Relaxed structures: Fm-3m Ag(111) on Fm-3m Rb2Te(111)

13 cells of Ag(111) on 3 of Rb2Te(111), with [13-4] along [1-21]; the film is strained by −0.1% and −0.1% in the plane and +0.3% along its normal. The learned potential PET-MAD placed the film on the substrate, for up to three pairs of terminations. DFT then relaxed up to 6 Å on each side of the interface, with the rest of the substrate held and the rest of the film rigid, and the same atoms of each slab alone.

The interface (Ag65Rb24Te12), relaxed in r2SCAN+rVV10:
101
Lattice="0 10.3962 0 -9.0034 -5.1981 0 0 0 43.2" pbc="T T F"
Rb -3.003 -1.728 7.488
Rb -6.004 3.47 7.488
Rb -0.002 3.47 7.488
Te -6.004 0.004 8.669
Te -0.002 0.004 8.669
Te -3.003 5.203 8.669
Rb -5.998 -3.458 9.936
Rb -8.999 1.74 9.936
Rb -2.997 1.74 9.936
Rb -6.002 0 12.371
Rb 0 0 12.371
Rb -3.001 5.198 12.371
Te -6.002 -3.465 13.597
Te -3.001 1.733 13.597
Te 0 6.931 13.597
Rb -3.001 -1.733 14.822
Rb -6.002 3.465 14.822
Rb 0 3.465 14.822
Rb -6.002 -3.465 17.272
Rb -3.001 1.733 17.272
Rb 0 6.931 17.272
Te -3.001 -1.733 18.497
Te -6.002 3.465 18.497
Te 0 3.465 18.497
Rb -6.002 0 19.723
Rb 0 0 19.723
Rb -3.001 5.198 19.723
Rb -3.046 -1.748 22.323
Rb -6.001 3.455 22.308
Rb -0.018 3.484 22.325
Te -0.021 -0.003 23.146
Te -6.024 0.001 23.35
Te -3.022 5.194 23.324
Rb -3.001 1.716 23.449
Rb -0.019 6.956 23.443
Rb -6.048 -3.48 23.466
Ag -0.04 0.196 26.103
Ag -4.871 -1.001 26.193
Ag -7.662 -0.222 26.221
Ag -5.59 1.802 26.239
Ag -3.516 3.796 26.241
Ag -0.728 2.989 26.309
Ag -6.271 4.584 26.312
Ag -1.425 5.777 26.301
Ag -4.184 6.6 26.308
Ag -2.12 8.595 26.299
Ag -8.343 2.603 26.437
Ag -6.979 -3.009 26.45
Ag -2.796 0.979 26.465
Ag -5.127 3.383 28.633
Ag -0.27 4.602 28.636
Ag -3.762 8.215 28.626
Ag -8.625 -3.418 28.662
Ag -6.516 -1.375 28.659
Ag -1.634 -0.218 28.671
Ag -4.467 0.593 28.66
Ag -7.195 1.389 28.661
Ag -2.373 2.633 28.664
Ag -7.909 4.233 28.656
Ag -3.056 5.395 28.655
Ag -5.807 6.189 28.677
Ag -1.002 7.389 28.672
Ag -5.386 -2.601 31
Ag -8.156 -1.801 31
Ag -3.308 -0.601 31
Ag -6.079 0.198 31
Ag -8.849 0.998 31
Ag -1.23 1.398 31
Ag -4.001 2.198 31
Ag -6.771 2.997 31
Ag -1.923 4.197 31
Ag -4.693 4.997 31
Ag -7.464 5.796 31
Ag -2.616 6.996 31
Ag -0.538 8.995 31
Ag -7.001 -3.004 33.354
Ag -4.923 -1.005 33.354
Ag -7.693 -0.205 33.354
Ag -0.075 0.195 33.354
Ag -2.845 0.994 33.354
Ag -5.616 1.794 33.354
Ag -8.386 2.594 33.354
Ag -0.768 2.994 33.354
Ag -3.538 3.793 33.354
Ag -6.308 4.593 33.354
Ag -1.46 5.793 33.354
Ag -4.231 6.592 33.354
Ag -2.153 8.592 33.354
Ag -8.617 -3.401 35.717
Ag -6.539 -1.402 35.717
Ag -1.691 -0.202 35.717
Ag -4.462 0.597 35.717
Ag -7.232 1.397 35.717
Ag -2.384 2.597 35.717
Ag -5.154 3.396 35.717
Ag -7.924 4.196 35.717
Ag -0.306 4.596 35.717
Ag -3.076 5.396 35.717
Ag -5.847 6.195 35.717
Ag -0.999 7.395 35.717
Ag -3.769 8.195 35.717

The strained slab of Fm-3m Ag(111) alone (Ag65), relaxed in r2SCAN+rVV10:
65
Lattice="0 10.3962 0 -9.0034 -5.1981 0 0 0 23.04" pbc="T T F"
Ag -6.976 -2.996 6.805
Ag -4.9 -0.997 6.804
Ag -7.669 -0.197 6.805
Ag -0.051 0.201 6.805
Ag -2.819 1.001 6.804
Ag -5.591 1.804 6.811
Ag -8.363 2.599 6.807
Ag -0.743 3.002 6.803
Ag -3.512 3.802 6.802
Ag -6.287 4.603 6.804
Ag -1.435 5.801 6.806
Ag -4.206 6.6 6.805
Ag -2.132 8.601 6.805
Ag -8.592 -3.401 9.17
Ag -6.514 -1.403 9.172
Ag -1.665 -0.203 9.171
Ag -4.436 0.597 9.172
Ag -7.209 1.397 9.172
Ag -2.359 2.596 9.168
Ag -5.129 3.394 9.168
Ag -7.899 4.196 9.17
Ag -0.283 4.596 9.17
Ag -3.052 5.395 9.172
Ag -5.821 6.196 9.172
Ag -0.973 7.394 9.171
Ag -3.741 8.195 9.171
Ag -5.361 -2.604 11.521
Ag -8.131 -1.804 11.521
Ag -3.283 -0.605 11.521
Ag -6.054 0.195 11.521
Ag -8.824 0.995 11.521
Ag -1.206 1.395 11.521
Ag -3.976 2.194 11.521
Ag -6.746 2.994 11.521
Ag -1.898 4.194 11.521
Ag -4.668 4.993 11.521
Ag -7.439 5.793 11.521
Ag -2.591 6.992 11.521
Ag -0.513 8.992 11.521
Ag -6.976 -3.008 13.875
Ag -4.898 -1.008 13.875
Ag -7.668 -0.209 13.875
Ag -0.05 0.191 13.875
Ag -2.821 0.991 13.875
Ag -5.591 1.791 13.875
Ag -8.361 2.59 13.875
Ag -0.743 2.99 13.875
Ag -3.513 3.79 13.875
Ag -6.283 4.59 13.875
Ag -1.435 5.789 13.875
Ag -4.206 6.589 13.875
Ag -2.128 8.588 13.875
Ag -8.592 -3.404 16.238
Ag -6.514 -1.405 16.238
Ag -1.666 -0.206 16.238
Ag -4.437 0.594 16.238
Ag -7.207 1.394 16.238
Ag -2.359 2.593 16.238
Ag -5.129 3.393 16.238
Ag -7.899 4.193 16.238
Ag -0.281 4.593 16.238
Ag -3.051 5.392 16.238
Ag -5.822 6.192 16.238
Ag -0.974 7.392 16.238
Ag -3.744 8.191 16.238
